Relaxed surfaces of YWZnO5 (Pbam)

Miller indices refer to the conventional cell with roughly a = 7.8 Å, b = 8.5 Å, c = 5.8 Å. A slab's termination, or an adsorbate's site, needn't be the most stable one. Unless it was free, the lattice is the bulk crystal's, which may come from another functional.

A (100) slab (40 O, 8 W, 8 Y and 8 Zn atoms), relaxed in r2SCAN:
64
Lattice="5.7627 0 0 0 8.5515 0 0 0 29.5421" pbc="T T F"
O 2.881 3.419 7.642
O 0 3.628 7.72
O 1.418 6.044 8.179
O 4.345 6.044 8.179
Zn 2.881 7.377 8.296
Y 0 1.547 8.435
W 1.588 4.341 8.803
W 4.175 4.341 8.803
O 1.474 0.039 8.869
O 4.288 0.039 8.869
Zn 2.881 1.307 9.676
O 1.372 2.647 9.834
O 4.391 2.647 9.834
Y 0 7.118 9.924
O 0 4.841 10.089
O 2.881 4.846 10.197
O 0 0.595 11.538
O 2.881 0.816 11.527
Y 0 2.998 11.723
O 1.434 6.918 11.759
O 4.328 6.918 11.759
Zn 2.881 5.417 12.042
W 1.582 8.506 12.73
W 4.181 8.506 12.73
O 1.445 4.289 12.889
O 4.317 4.289 12.889
Zn 2.881 3.066 13.63
O 1.404 1.589 13.668
O 4.359 1.589 13.668
O 0 7.888 13.928
Y 0 5.547 14.031
O 2.881 7.671 13.986
Y 0 1.271 15.511
O 2.881 3.395 15.557
O 0 3.613 15.614
O 1.404 5.865 15.874
O 4.359 5.865 15.874
Zn 2.881 7.342 15.912
O 1.445 0.013 16.653
O 4.317 0.013 16.653
W 1.582 4.23 16.812
W 4.181 4.23 16.812
Zn 2.881 1.141 17.5
O 1.434 2.642 17.783
O 4.328 2.642 17.783
Y 0 7.273 17.819
O 0 4.871 18.005
O 2.881 5.091 18.015
O 2.881 0.57 19.346
O 0 0.565 19.453
Y 0 2.843 19.618
O 1.372 6.923 19.708
O 4.391 6.923 19.708
Zn 2.881 5.583 19.866
W 1.588 0.065 20.739
W 4.175 0.065 20.739
O 1.474 4.314 20.673
O 4.288 4.314 20.673
Y 0 5.823 21.107
Zn 2.881 3.101 21.246
O 1.418 1.768 21.364
O 4.345 1.768 21.364
O 0 7.904 21.822
O 2.881 7.695 21.9

A (010) slab (40 O, 8 W, 8 Y and 8 Zn atoms), relaxed in r2SCAN:
64
Lattice="5.7627 0 0 0 7.8317 0 0 0 31.3805" pbc="T T F"
O 1.419 5.12 7.649
O 4.344 5.12 7.649
O 2.881 2.73 8.151
Y 0 6.674 8.329
O 0 2.766 8.626
Zn 2.881 0.984 8.673
W 1.57 3.98 9.028
W 4.193 3.98 9.028
O 1.436 0.088 9.433
O 4.326 0.088 9.433
O 0 5.136 9.849
O 2.881 5.145 9.959
Zn 2.881 6.927 10.641
Y 0 1.4 10.67
O 1.439 3.106 10.806
O 4.323 3.106 10.806
O 1.418 6.722 11.996
O 4.345 6.722 11.996
Y 0 4.874 12.195
Zn 2.881 3.1 12.276
O 2.881 1.139 12.655
O 0 1.118 12.923
O 1.45 3.804 13.55
O 4.313 3.804 13.55
W 1.582 7.749 13.559
W 4.18 7.749 13.559
O 0 6.572 14.185
O 2.881 6.526 14.429
Zn 2.881 4.6 14.713
Y 0 2.742 14.881
O 1.404 0.859 15.166
O 4.359 0.859 15.166
O 1.404 4.775 16.215
O 4.359 4.775 16.215
Y 0 6.658 16.5
Zn 2.881 0.685 16.667
O 2.881 2.61 16.951
O 0 2.656 17.195
W 1.582 3.833 17.821
W 4.18 3.833 17.821
O 1.45 7.72 17.83
O 4.313 7.72 17.83
O 0 5.034 18.457
O 2.881 5.055 18.726
Zn 2.881 7.016 19.104
Y 0 0.959 19.186
O 1.418 2.806 19.385
O 4.345 2.806 19.385
O 1.439 7.021 20.574
O 4.323 7.021 20.574
Zn 2.881 3.011 20.74
Y 0 5.316 20.711
O 2.881 1.229 21.422
O 0 1.221 21.531
O 1.436 4.003 21.947
O 4.326 4.003 21.947
W 1.57 0.064 22.352
W 4.193 0.064 22.352
Zn 2.881 4.9 22.708
O 0 6.681 22.755
Y 0 2.758 23.051
O 2.881 6.646 23.23
O 1.419 1.204 23.732
O 4.344 1.204 23.732
